Relaxed structures: Fd-3m C(111) on F-43m AlSb(111)B

12 cells of C(111) on 4 of AlSb(111)B, with [11-2] along [10-1]; the film is strained by +0.0% and +0.0% in the plane and +0.1% along its normal. The learned potential PET-MAD placed the film on the substrate, for up to three pairs of terminations. DFT then relaxed up to 6 Å on each side of the interface, with the rest of the substrate held and the rest of the film rigid, and the same atoms of each slab alone.

The interface (Al28C168H12Sb28), relaxed in r2SCAN+rVV10:
236
Lattice="8.7189 0 0 4.3594 7.5508 0 0 0 51.2" pbc="T T F"
Sb 4.366 0.295 6.735
Sb 2.45 3.615 6.733
Sb 6.287 3.62 6.735
Al 8.725 2.696 6.777
Al 6.704 6.192 6.775
Al 10.739 6.187 6.781
Sb 4.363 7.543 6.868
Al 4.37 0.004 9.421
Al 2.187 3.78 9.419
Al 6.548 3.781 9.42
Al 0.009 0.005 9.576
Sb 2.207 1.273 10.385
Sb 6.532 1.274 10.384
Sb 4.367 5.019 10.384
Sb 8.728 5.04 10.361
Al 2.18 1.258 13.039
Al 6.539 1.258 13.039
Al 4.359 5.034 13.039
Al 8.719 5.034 13.039
Sb 4.359 2.517 13.928
Sb 8.719 2.517 13.928
Sb 6.539 6.292 13.928
Sb 10.899 6.292 13.928
Al 4.359 2.517 16.598
Al 8.719 2.517 16.598
Al 6.539 6.292 16.598
Al 10.899 6.292 16.598
Sb 0 0 17.488
Sb 4.359 0 17.488
Sb 2.18 3.775 17.488
Sb 6.539 3.775 17.488
Al 0 0 20.157
Al 4.359 0 20.157
Al 2.18 3.775 20.157
Al 6.539 3.775 20.157
Sb 2.18 1.258 21.047
Sb 6.539 1.258 21.047
Sb 4.359 5.034 21.047
Sb 8.719 5.034 21.047
Al 2.18 1.258 23.717
Al 6.539 1.258 23.717
Al 4.359 5.034 23.717
Al 8.719 5.034 23.717
Sb 8.726 2.51 24.46
Sb 4.4 2.555 24.567
Sb 6.539 6.292 24.622
Sb 10.899 6.279 24.74
Sb 5.896 3.902 27.017
Al 8.476 2.584 27.051
Sb 3.854 0.088 28.167
Sb 8.35 0.144 28.219
Sb 10.442 3.87 28.233
Al 10.468 6.44 28.418
Al 4.005 2.655 28.489
Al 6.117 6.152 28.505
Al 6.808 2.559 29.144
C 3.905 0.094 30.505
C 8.273 0.12 30.538
C 3.928 2.626 30.518
C 10.431 3.869 30.508
C 6.083 6.374 30.508
C 10.441 6.399 30.487
C 6.085 1.367 30.562
C 8.247 2.614 30.561
C 6.087 3.859 30.583
C 1.728 1.353 30.651
C 3.903 5.136 30.67
C 8.26 5.13 30.686
C 1.009 0.094 30.991
C 5.36 0.102 30.985
C 3.18 1.361 30.977
C 9.709 2.607 30.969
C 3.177 3.877 30.987
C 7.542 3.886 31.043
C 5.354 5.123 30.98
C 9.713 5.139 30.98
C 7.534 6.384 30.99
C 11.896 6.394 30.97
C 7.54 1.355 31.067
C 5.353 2.616 31.083
C 1 0.097 32.593
C 5.354 0.099 32.572
C 3.18 1.356 32.589
C 7.54 1.353 32.605
C 5.353 2.613 32.611
C 9.714 2.616 32.592
C 3.174 3.874 32.594
C 7.54 3.878 32.623
C 5.352 5.128 32.604
C 9.719 5.135 32.591
C 7.537 6.393 32.594
C 11.896 6.393 32.595
C 2.451 0.101 33.091
C 6.807 0.099 33.096
C 4.631 1.352 33.1
C 8.993 1.355 33.101
C 2.448 2.613 33.088
C 6.809 2.615 33.111
C 4.627 3.874 33.103
C 8.993 3.879 33.099
C 6.811 5.135 33.098
C 11.172 5.133 33.089
C 4.629 6.389 33.091
C 8.991 6.393 33.09
C 2.451 0.099 34.645
C 6.811 0.099 34.645
C 4.631 1.357 34.645
C 8.991 1.357 34.645
C 2.451 2.616 34.645
C 6.811 2.616 34.645
C 4.631 3.874 34.645
C 8.991 3.874 34.645
C 6.811 5.133 34.645
C 11.17 5.133 34.645
C 4.631 6.391 34.645
C 8.991 6.391 34.645
C 3.905 0.099 35.159
C 8.264 0.099 35.159
C 1.725 1.357 35.159
C 6.084 1.357 35.159
C 3.904 2.616 35.159
C 8.264 2.616 35.159
C 6.084 3.874 35.159
C 10.444 3.874 35.159
C 3.905 5.133 35.159
C 8.264 5.133 35.159
C 6.084 6.391 35.159
C 10.444 6.391 35.159
C 3.905 0.099 36.702
C 8.264 0.099 36.702
C 1.725 1.357 36.702
C 6.084 1.357 36.702
C 3.904 2.616 36.702
C 8.264 2.616 36.702
C 6.084 3.874 36.702
C 10.444 3.874 36.702
C 3.905 5.133 36.702
C 8.264 5.133 36.702
C 6.084 6.391 36.702
C 10.444 6.391 36.702
C 0.998 0.099 37.217
C 5.358 0.099 37.217
C 3.178 1.357 37.217
C 7.537 1.357 37.217
C 5.358 2.616 37.217
C 9.717 2.616 37.217
C 3.178 3.874 37.217
C 7.537 3.874 37.217
C 5.358 5.133 37.217
C 9.717 5.133 37.217
C 7.537 6.391 37.217
C 11.897 6.391 37.217
C 0.998 0.099 38.76
C 5.358 0.099 38.76
C 3.178 1.357 38.76
C 7.537 1.357 38.76
C 5.358 2.616 38.76
C 9.717 2.616 38.76
C 3.178 3.874 38.76
C 7.537 3.874 38.76
C 5.358 5.133 38.76
C 9.717 5.133 38.76
C 7.537 6.391 38.76
C 11.897 6.391 38.76
C 2.451 0.099 39.274
C 6.811 0.099 39.274
C 4.631 1.357 39.274
C 8.991 1.357 39.274
C 2.451 2.616 39.274
C 6.811 2.616 39.274
C 4.631 3.874 39.274
C 8.991 3.874 39.274
C 6.811 5.133 39.274
C 11.17 5.133 39.274
C 4.631 6.391 39.274
C 8.991 6.391 39.274
C 2.452 0.098 40.811
C 6.811 0.098 40.811
C 4.631 1.357 40.811
C 8.991 1.357 40.811
C 2.452 2.615 40.811
C 6.811 2.615 40.811
C 4.631 3.874 40.811
C 8.991 3.874 40.811
C 6.811 5.132 40.811
C 11.171 5.132 40.811
C 4.631 6.391 40.811
C 8.991 6.391 40.811
C 3.905 0.098 41.324
C 8.264 0.098 41.324
C 1.725 1.357 41.324
C 6.085 1.357 41.324
C 3.905 2.615 41.324
C 8.264 2.615 41.324
C 6.085 3.874 41.324
C 10.444 3.874 41.324
C 3.905 5.132 41.324
C 8.264 5.132 41.324
C 6.085 6.391 41.324
C 10.444 6.391 41.324
C 3.905 0.098 42.865
C 8.265 0.098 42.865
C 1.726 1.357 42.865
C 6.085 1.357 42.865
C 3.905 2.615 42.865
C 8.265 2.615 42.865
C 6.085 3.874 42.865
C 10.445 3.874 42.865
C 3.905 5.132 42.865
C 8.265 5.132 42.865
C 6.085 6.391 42.865
C 10.445 6.391 42.865
C 0.999 0.098 43.349
C 5.359 0.098 43.349
C 3.179 1.357 43.349
C 7.538 1.357 43.349
C 5.359 2.615 43.349
C 9.718 2.615 43.349
C 3.179 3.874 43.349
C 7.538 3.874 43.349
C 5.359 5.132 43.349
C 9.718 5.132 43.349
C 7.538 6.391 43.349
C 11.898 6.391 43.349
H 1 0.098 44.449
H 5.36 0.098 44.449
H 3.18 1.357 44.449
H 7.539 1.357 44.449
H 5.36 2.615 44.449
H 9.719 2.615 44.449
H 3.18 3.874 44.449
H 7.539 3.874 44.449
H 5.36 5.132 44.449
H 9.719 5.132 44.449
H 7.539 6.391 44.449
H 11.899 6.391 44.449
